Relaxed structures from a DFT study of one Pd atom on free-standing monolayer 1H-MoS2 with Re in place of one Mo

They can include metastable forms and reference structures, such as a clean host or a free molecule. Learned potentials proposed many of the starting structures, and made any amorphous part.

A slab (Mo26PdReS54, net moment 1 μB), relaxed in r2SCAN+rVV10:
82
Lattice="14.2758 8.2421 0 -14.2758 8.2421 0 0 0 17" pbc="T T F"
S -3.173 1.839 6.277
S 0.005 1.801 6.344
S 3.182 1.838 6.279
S -7.93 4.585 6.268
S -4.755 4.584 6.268
S -1.582 4.577 6.272
S 1.592 4.576 6.272
S 4.765 4.583 6.268
S 7.94 4.585 6.267
S -12.714 7.347 6.344
S -9.517 7.334 6.272
S -6.341 7.33 6.262
S -3.167 7.329 6.262
S 0.005 7.325 6.267
S 3.177 7.328 6.262
S 6.351 7.33 6.262
S 9.527 7.334 6.271
S 12.724 7.347 6.341
S -7.925 10.078 6.268
S -4.753 10.079 6.262
S -1.581 10.075 6.267
S 1.591 10.075 6.267
S 4.763 10.078 6.262
S 7.934 10.079 6.267
S -3.162 12.827 6.271
S 0.005 12.818 6.277
S 3.173 12.827 6.272
Mo -4.761 2.755 7.829
Mo -1.607 2.767 7.842
Mo 1.616 2.766 7.844
Mo 4.771 2.755 7.83
Mo -9.514 5.499 7.827
Mo -6.341 5.501 7.82
Mo -3.167 5.503 7.822
Mo 0.005 5.496 7.827
Mo 3.177 5.503 7.822
Mo 6.351 5.501 7.82
Mo 9.524 5.5 7.826
Mo -7.922 8.244 7.822
Mo -4.754 8.246 7.817
Mo -1.583 8.243 7.819
Mo 1.593 8.243 7.82
Mo 4.764 8.246 7.817
Mo 7.932 8.244 7.821
Mo -11.073 8.26 7.844
Mo 11.083 8.261 7.842
Mo -6.337 10.993 7.82
Mo -3.171 10.991 7.821
Mo 0.005 10.985 7.829
Mo 3.181 10.991 7.821
Mo 6.347 10.993 7.819
Mo -1.581 13.711 7.842
Mo 1.592 13.71 7.842
Re 0.004 0.003 7.881
S -3.186 1.846 9.396
S 3.196 1.846 9.398
S 0.003 1.918 9.431
S -7.924 4.581 9.376
S -4.758 4.592 9.377
S -1.589 4.6 9.388
S 1.599 4.6 9.388
S 4.769 4.592 9.378
S 7.935 4.582 9.375
S -12.614 7.287 9.43
S -9.493 7.328 9.388
S -6.336 7.331 9.375
S -3.17 7.333 9.375
S 0.005 7.332 9.376
S 3.18 7.333 9.375
S 6.347 7.331 9.375
S 9.504 7.329 9.387
S 12.623 7.289 9.429
S -7.915 10.077 9.378
S -4.755 10.074 9.375
S -1.586 10.069 9.377
S 1.597 10.069 9.377
S 4.765 10.074 9.375
S 7.926 10.077 9.377
S -3.178 12.81 9.387
S 0.005 12.804 9.396
S 3.189 12.809 9.388
Pd 0.003 0.002 10.738

A slab (Mo26PdReS54, net moment 1 μB), relaxed in r2SCAN+rVV10:
82
Lattice="14.2758 8.2421 0 -14.2758 8.2421 0 0 0 17" pbc="T T F"
S -0.001 1.818 6.323
S 3.18 1.841 6.279
S -7.926 4.58 6.285
S -4.755 4.58 6.292
S -1.583 4.578 6.288
S 1.592 4.578 6.281
S 4.769 4.588 6.281
S 7.943 4.588 6.292
S -12.705 7.339 6.31
S -9.517 7.332 6.278
S -6.34 7.331 6.277
S -3.168 7.327 6.28
S 0.004 7.329 6.277
S 3.18 7.328 6.276
S 6.359 7.334 6.292
S -7.923 10.079 6.277
S -4.75 10.082 6.282
S -1.586 10.077 6.283
S 1.596 10.075 6.277
S 4.769 10.079 6.283
S 7.938 10.075 6.306
S -3.165 12.831 6.302
S 0.002 12.819 6.285
S 3.174 12.826 6.281
S 9.551 7.347 6.359
S 12.69 7.352 6.378
S 11.103 10.056 6.354
Mo 1.607 2.757 7.845
Mo 4.767 2.754 7.834
Mo -9.515 5.501 7.835
Mo -6.343 5.506 7.838
Mo -3.166 5.504 7.843
Mo 0.008 5.5 7.836
Mo 3.177 5.499 7.834
Mo 6.349 5.499 7.844
Mo -7.927 8.246 7.831
Mo -4.755 8.247 7.834
Mo -1.582 8.245 7.833
Mo 1.593 8.244 7.83
Mo 4.76 8.245 7.838
Mo -11.088 8.257 7.838
Mo -6.341 10.99 7.837
Mo -3.169 10.991 7.846
Mo 0.009 10.984 7.836
Mo 3.18 10.994 7.835
Mo 6.345 10.996 7.848
Mo 1.589 13.723 7.843
Mo -4.767 2.768 7.869
Mo -1.584 2.774 7.866
Mo 7.92 8.247 7.869
Re -14.249 8.251 7.868
Mo 11.107 8.257 7.935
Mo -4.757 13.725 7.867
Mo -1.566 13.707 7.865
S 0.017 1.829 9.394
S 3.191 1.841 9.397
S -7.93 4.591 9.393
S -4.763 4.613 9.405
S -1.572 4.611 9.406
S 1.596 4.588 9.393
S 4.76 4.583 9.392
S -12.672 7.331 9.387
S -9.51 7.333 9.389
S -6.344 7.337 9.389
S -3.167 7.337 9.391
S 0.008 7.334 9.386
S 3.172 7.329 9.389
S 6.326 7.325 9.406
S -7.925 10.073 9.388
S -4.756 10.073 9.393
S -1.579 10.068 9.392
S 1.597 10.068 9.388
S 4.756 10.078 9.395
S 7.92 10.085 9.416
S -6.356 12.805 9.404
S -3.164 12.811 9.414
S 0.023 12.794 9.408
S 3.181 12.821 9.393
S -3.17 1.958 9.479
S 9.427 7.273 9.477
S -1.465 15.52 9.459
Pd 11.132 8.241 10.724

A slab (Mo26PdReS54, net moment 1 μB), relaxed in r2SCAN+rVV10:
82
Lattice="14.2758 8.2421 0 -14.2758 8.2421 0 0 0 17" pbc="T T F"
S -3.185 1.841 6.187
S -0.001 1.8 6.23
S 3.182 1.841 6.188
S -7.94 4.583 6.197
S -4.764 4.585 6.19
S -1.587 4.569 6.194
S 1.585 4.568 6.195
S 4.762 4.584 6.191
S 7.938 4.582 6.198
S -12.703 7.334 6.242
S -9.513 7.327 6.193
S -6.343 7.329 6.191
S -3.174 7.322 6.191
S -0.001 7.32 6.193
S 3.171 7.322 6.19
S 6.34 7.328 6.19
S 9.511 7.326 6.193
S 12.702 7.334 6.242
S -7.923 10.075 6.193
S -4.752 10.079 6.197
S -1.59 10.067 6.196
S 1.588 10.067 6.196
S 4.749 10.078 6.196
S 7.92 10.075 6.192
S -3.16 12.828 6.212
S -0.001 12.816 6.223
S 3.158 12.828 6.211
Mo -4.768 2.754 7.746
Mo 4.766 2.753 7.747
Mo -6.348 5.499 7.747
Mo -3.173 5.493 7.746
Mo -0.001 5.487 7.748
Mo 3.17 5.492 7.747
Mo 6.346 5.498 7.748
Mo -7.926 8.241 7.748
Mo -4.756 8.242 7.748
Mo -1.59 8.233 7.747
Mo 1.587 8.233 7.747
Mo 4.754 8.241 7.748
Mo 7.923 8.241 7.747
Mo -11.075 8.267 7.746
Mo 11.071 8.268 7.746
Mo 6.338 10.992 7.749
Mo -1.607 2.746 7.754
Mo 1.604 2.745 7.755
Mo -9.522 5.498 7.758
Mo 9.52 5.498 7.759
Mo -6.34 10.992 7.75
Mo -3.17 10.991 7.758
Mo -0.001 10.966 7.752
Mo 3.168 10.99 7.757
Mo -1.584 13.725 7.78
Mo 1.582 13.725 7.78
Re 0 16.475 7.777
S -3.194 1.844 9.31
S -0.001 1.817 9.299
S 3.191 1.843 9.311
S -7.931 4.58 9.305
S -4.764 4.585 9.301
S -1.589 4.575 9.305
S 1.587 4.575 9.305
S 4.761 4.584 9.302
S 7.929 4.58 9.306
S -9.509 7.333 9.308
S -6.343 7.328 9.304
S -3.174 7.321 9.303
S -0.001 7.319 9.301
S 3.171 7.321 9.303
S 6.341 7.328 9.304
S 9.507 7.334 9.308
S -12.68 7.352 9.331
S 12.678 7.354 9.331
S -7.924 10.075 9.302
S -4.758 10.072 9.307
S -1.59 10.057 9.309
S 1.588 10.056 9.308
S 4.756 10.072 9.307
S 7.922 10.075 9.301
S -3.176 12.819 9.325
S 3.175 12.819 9.324
S -0.001 12.78 9.351
Pd -0.004 14.666 10.813

A slab (Mo26PdReS54, net moment 1 μB), relaxed in r2SCAN+rVV10:
82
Lattice="14.2758 8.2421 0 -14.2758 8.2421 0 0 0 17" pbc="T T F"
S 1.557 4.876 6.577
S -9.275 7.153 6.577
S 3.08 1.779 6.674
S -0.005 2.041 6.672
S 4.725 4.587 6.668
S 7.891 4.556 6.745
S -6.256 7.256 6.703
S -3.157 7.334 6.74
S 6.317 7.317 6.736
S 3.155 7.439 6.703
S -0.042 7.456 6.722
S -7.941 10.042 6.668
S -4.781 10.055 6.736
S 4.772 10.084 6.74
S 6.436 12.72 6.722
S 1.765 15.461 6.671
S -4.708 4.501 6.77
S -1.606 4.619 6.755
S 7.974 10.02 6.784
S -1.612 10.139 6.784
S 1.543 10.158 6.77
S 3.197 12.785 6.755
S 9.481 7.279 6.868
S 11.121 9.935 6.902
S -3.232 12.814 6.868
S -0.112 12.907 6.902
S 12.567 7.257 7.067
Re 1.32 0.763 8.156
Mo 4.719 2.725 8.183
Mo 1.538 3.2 8.173
Mo 3.151 5.593 8.231
Mo -10.736 7.975 8.173
Mo -7.857 8.176 8.231
Mo -1.607 2.814 8.337
Mo -6.295 5.438 8.292
Mo -3.164 5.513 8.314
Mo 6.274 5.465 8.273
Mo -0.009 5.635 8.267
Mo -4.75 8.216 8.285
Mo 7.853 8.198 8.348
Mo -1.612 8.295 8.313
Mo 1.561 8.314 8.292
Mo 4.739 8.263 8.285
Mo -6.407 10.944 8.273
Mo -3.25 10.945 8.348
Mo 6.377 10.941 8.313
Mo 3.192 10.988 8.314
Mo 1.633 13.686 8.337
Mo 4.875 13.66 8.267
Mo 9.394 5.425 8.387
Mo 9.53 10.942 8.375
Mo -0.035 11.026 8.375
Mo 10.949 8.124 8.562
Mo -1.766 13.664 8.562
Pd 13.665 7.891 9.113
S 3.038 1.754 9.637
S 0.061 1.968 9.836
S 4.674 4.526 9.778
S -12.541 7.312 9.836
S -6.308 7.285 9.831
S 3.154 7.379 9.831
S -8.02 10.028 9.778
S 7.783 4.494 9.873
S -4.732 4.571 9.883
S -1.567 4.658 9.866
S 1.581 4.801 9.86
S -9.327 7.212 9.86
S -3.179 7.341 9.866
S 6.244 7.276 9.861
S -0.02 7.417 9.858
S -4.853 10.013 9.861
S 7.915 10.035 9.906
S -1.628 10.081 9.906
S 1.592 10.102 9.883
S 4.767 10.061 9.866
S 3.25 12.799 9.866
S 6.413 12.76 9.858
S -3.168 1.838 9.966
S 9.263 7.229 9.982
S -3.384 12.651 9.982
S 0.008 12.823 9.966
S 12.076 6.974 10.423
